Relaxed point defects in ZnMg3Te4 (I-42m)

Each is one defect in a periodic cell, named by the atoms that it adds and removes. Nearby atoms may have rearranged, and its site needn't be the most stable one. Unless it was free, the lattice is the bulk crystal's, which may come from another functional.

Mg in place of one Te atom (Mg19Te23Zn6, charge -3, atomic moments summing to 0.3 μB), loosely relaxed in r2SCAN+rVV10:
48
Lattice="3.1776 -9.5329 -6.3441 3.1776 9.5329 -6.3441 9.5329 -3.1776 6.3441" pbc="T T T"
Mg 6.159 0.666 -11.661
Mg 6.329 -3.186 -9.373
Te 8.083 -1.521 -7.992
Te 4.737 1.752 -7.905
Te 4.763 -4.8 -7.73
Mg 6.381 0.032 -6.445
Zn 3.169 -3.214 -6.322
Zn 9.478 -3.089 -6.349
Zn 3.181 3.145 -6.304
Mg 5.924 -6.591 -5.631
Te 4.779 -1.634 -4.854
Te 8.005 -4.689 -4.833
Te 11.118 -1.632 -4.785
Te 8.002 1.64 -4.788
Te 4.676 4.739 -4.759
Te 14.18 -4.885 -4.674
Mg 5.812 -8.852 -3.507
Mg 3.621 -6.665 -3.462
Mg 6.348 -3.236 -3.155
Mg 3.243 -0.039 -3.171
Mg 9.525 -0.032 -3.16
Mg 6.313 3.148 -3.158
Mg 12.731 3.084 -3.224
Mg 9.444 -6.349 -3.14
Mg 12.711 -3.178 -3.071
Te 1.591 -1.654 -1.669
Te 11.153 -11.248 -1.521
Te 7.839 -7.935 -1.531
Te 4.801 -4.852 -1.503
Te 11.121 -4.821 -1.47
Te 7.859 -1.544 -1.498
Te 11.143 1.528 -1.511
Te 4.765 1.578 -1.491
Te 7.843 4.832 -1.538
Mg 9.587 -9.51 -0.037
Zn 6.387 -6.353 -0.012
Mg 3.184 -3.176 0.002
Zn 6.226 -0.033 0.027
Mg 9.414 3.127 0.019
Mg 9.499 -3.171 0.085
Zn 2.236 0.366 0.219
Te 11.251 -7.955 1.576
Te 7.858 -4.83 1.602
Te 4.674 -1.452 1.619
Te 11.153 -1.527 1.613
Te 7.814 1.479 1.598
Mg 6.275 -3.11 3.159
Mg 9.505 0.006 3.299

Zn in place of one Te atom (Mg18Te23Zn7, charge +4), relaxed in r2SCAN+rVV10:
48
Lattice="3.1776 -9.5329 -6.3441 3.1776 9.5329 -6.3441 9.5329 -3.1776 6.3441" pbc="T T T"
Mg 6.513 -3.132 -9.729
Mg 9.828 -0.396 -9.029
Mg 6.097 3.478 -9.001
Te 4.726 -4.711 -7.898
Te 7.903 -1.804 -7.767
Te 4.732 1.505 -7.842
Mg 6.887 -5.974 -6.67
Zn 9.568 -3.257 -6.266
Zn 3.29 -2.918 -6.322
Zn 3.233 3.092 -6.334
Mg 6.416 -0.004 -6.24
Mg 12.523 -0.016 -6.187
Zn 9.544 3.136 -6.225
Mg 6.389 6.292 -6.224
Te 14.317 -4.743 -4.796
Te 4.768 4.577 -4.778
Te 11.012 -1.701 -4.726
Te 4.788 -1.637 -4.703
Te 8.067 1.604 -4.746
Te 8.079 -4.714 -4.641
Mg 9.369 6.227 -3.353
Mg 12.683 -3.196 -3.161
Mg 3.209 0.009 -3.154
Mg 9.593 -6.456 -3.137
Mg 6.395 -3.168 -3.095
Mg 9.524 -0.037 -3.085
Mg 6.45 3.107 -3.125
Mg 12.597 3.205 -3.09
Te 1.629 -1.632 -1.556
Te 11.181 -11.154 -1.515
Te 7.9 -7.867 -1.465
Te 11.197 -4.873 -1.545
Te 7.894 -1.547 -1.466
Te 11.255 1.448 -1.51
Te 4.879 1.462 -1.513
Te 7.929 4.818 -1.495
Te 4.927 -4.801 -1.425
Zn 12.384 -9.184 -0.387
Zn 12.405 5.869 -0.37
Mg 9.564 -3.203 -0.032
Zn 6.431 -0.006 0.041
Mg 9.559 3.09 -0.043
Te 11.28 -7.908 1.546
Te 7.944 -4.822 1.544
Te 11.256 -1.636 1.496
Te 4.778 -1.453 1.546
Te 7.925 1.519 1.545
Mg 9.608 -0.086 2.934

Zn in place of one Te atom (Mg18Te23Zn7, charge -2), relaxed in r2SCAN+rVV10:
48
Lattice="3.1776 -9.5329 -6.3441 3.1776 9.5329 -6.3441 9.5329 -3.1776 6.3441" pbc="T T T"
Mg 6.342 -3.09 -9.551
Mg 6.788 2.586 -9.406
Te 4.81 -4.711 -7.918
Te 8.041 -1.595 -7.91
Te 4.652 1.618 -7.816
Zn 9.567 -3.113 -6.374
Mg 6.501 -6.424 -6.298
Zn 3.261 -3.322 -6.286
Mg 6.351 -0.034 -6.349
Zn 3.111 -9.305 -6.19
Zn 4.782 -7.947 -5.262
Te 14.237 -4.754 -4.847
Te 8.101 -4.651 -4.799
Te 4.728 -1.678 -4.766
Te 11.111 -1.64 -4.768
Te 8.051 1.626 -4.843
Te 4.686 4.754 -4.844
Mg 6.389 3.207 -3.29
Mg 9.556 -6.357 -3.159
Mg 9.498 -0.047 -3.155
Mg 5.953 -8.938 -3.097
Mg 6.351 -3.255 -3.145
Mg 12.702 -3.25 -3.118
Mg 3.141 -0.04 -3.138
Te 11.045 -11.175 -1.676
Te 4.919 1.536 -1.692
Te 1.417 -1.533 -1.595
Te 11.17 1.519 -1.581
Te 7.871 4.861 -1.617
Te 4.807 -4.837 -1.473
Te 7.859 -1.577 -1.483
Te 7.972 -7.854 -1.445
Te 11.201 -4.903 -1.434
Mg 3.116 -3.086 -0.072
Mg 9.479 3.169 -0.069
Mg 9.635 -9.547 0.04
Zn 6.437 -6.288 0.025
Zn 6.253 -0.004 0.002
Zn 12.661 -0.001 0.023
Mg 9.531 -3.22 0.052
Te 7.864 1.52 1.505
Te 11.464 -8.171 1.643
Te 7.9 -4.813 1.649
Te 11.146 -1.531 1.576
Te 4.519 -1.275 1.553
Mg 6.167 -3.021 3.019
Mg 9.691 -6.508 3.096
Mg 9.513 0.028 3.217

Zn in place of one Te atom (Mg18Te23Zn7, charge -4), loosely relaxed in r2SCAN+rVV10:
48
Lattice="3.1776 -9.5329 -6.3441 3.1776 9.5329 -6.3441 9.5329 -3.1776 6.3441" pbc="T T T"
Mg 6.284 -3.196 -9.4
Te 8.221 -1.797 -8.007
Mg 7.258 0.876 -7.965
Te 4.587 1.879 -7.969
Te 4.708 -4.802 -7.749
Zn 9.468 -3.325 -6.334
Zn 3.253 -3.095 -6.291
Mg 12.777 -0.046 -6.288
Mg 6.275 6.343 -6.297
Zn 3.599 -9.272 -5.862
Mg 5.95 -6.729 -5.757
Te 7.919 1.566 -5.025
Te 4.848 -1.509 -4.943
Te 7.947 -4.799 -4.77
Te 14.299 -4.834 -4.786
Te 11.069 -1.729 -4.834
Te 4.614 4.675 -4.757
Zn 4.574 -8.06 -4.129
Mg 6.496 -9.436 -3.471
Mg 3.254 -6.145 -3.419
Mg 9.497 0.004 -3.353
Mg 6.258 -3.178 -3.25
Mg 6.294 3.017 -3.262
Mg 12.812 -3.161 -3.182
Mg 3.221 -0.144 -3.184
Mg 9.488 -6.368 -3.106
Mg 12.669 3.234 -3.081
Mg 9.546 6.332 -3.073
Te 11.202 -4.778 -1.562
Te 7.897 -1.523 -1.64
Te 11.05 1.529 -1.575
Te 7.859 4.668 -1.589
Te 1.511 -1.529 -1.487
Te 4.707 1.539 -1.483
Te 11.184 -11.274 -1.435
Te 7.944 -7.937 -1.432
Te 4.82 -4.751 -1.447
Zn 6.297 -0.038 -0.087
Zn 6.391 -6.334 0.037
Mg 9.538 -3.143 -0.037
Zn 12.584 -0.038 0.032
Mg 9.455 3.12 0.084
Te 11.06 -7.696 1.499
Te 4.942 -1.675 1.484
Te 7.909 -4.771 1.553
Te 11.098 -1.568 1.64
Te 7.803 1.457 1.585
Mg 9.443 -0.027 3.305

Zn in place of one Te atom (Mg18Te23Zn7, charge -3, atomic moments summing to 0.4 μB), loosely relaxed in r2SCAN+rVV10:
48
Lattice="3.1776 -9.5329 -6.3441 3.1776 9.5329 -6.3441 9.5329 -3.1776 6.3441" pbc="T T T"
Mg 9.556 -0.125 -9.584
Mg 6.286 -3.226 -9.437
Te 4.635 1.903 -8.057
Te 8.107 -1.85 -7.871
Te 4.658 -4.778 -7.808
Mg 7.165 0.784 -7.806
Zn 9.487 -3.375 -6.277
Zn 3.215 -3.065 -6.333
Mg 12.792 -0.062 -6.306
Mg 6.324 6.348 -6.29
Zn 3.804 -9.378 -5.947
Mg 5.776 -6.621 -5.824
Te 4.834 -1.503 -4.987
Te 7.898 1.596 -5.011
Te 7.91 -4.835 -4.759
Te 14.369 -4.773 -4.804
Te 11.056 -1.718 -4.837
Te 4.643 4.678 -4.792
Zn 4.564 -8.139 -4.079
Mg 3.356 -6.092 -3.38
Mg 6.283 -3.116 -3.281
Mg 9.482 0.02 -3.341
Mg 12.793 -3.171 -3.206
Mg 3.257 -0.103 -3.225
Mg 6.262 3.03 -3.217
Mg 9.468 -6.397 -3.11
Mg 12.69 3.201 -3.127
Mg 9.562 6.346 -3.054
Te 11.161 -4.768 -1.582
Te 1.589 -1.581 -1.56
Te 7.866 -1.473 -1.618
Te 11.063 1.541 -1.586
Te 7.855 4.684 -1.577
Te 7.904 -7.975 -1.454
Te 4.884 -4.711 -1.451
Te 11.248 -11.293 -1.405
Te 4.635 1.578 -1.447
Zn 6.272 0.033 -0.073
Zn 6.387 -6.339 0.045
Mg 9.513 -3.123 -0.046
Zn 12.625 -0.01 -0.018
Mg 9.494 3.152 0.081
Te 11.108 -7.738 1.483
Te 4.919 -1.609 1.534
Te 7.908 -4.772 1.559
Te 11.133 -1.541 1.581
Te 7.82 1.479 1.572
Mg 9.44 -0.053 3.268
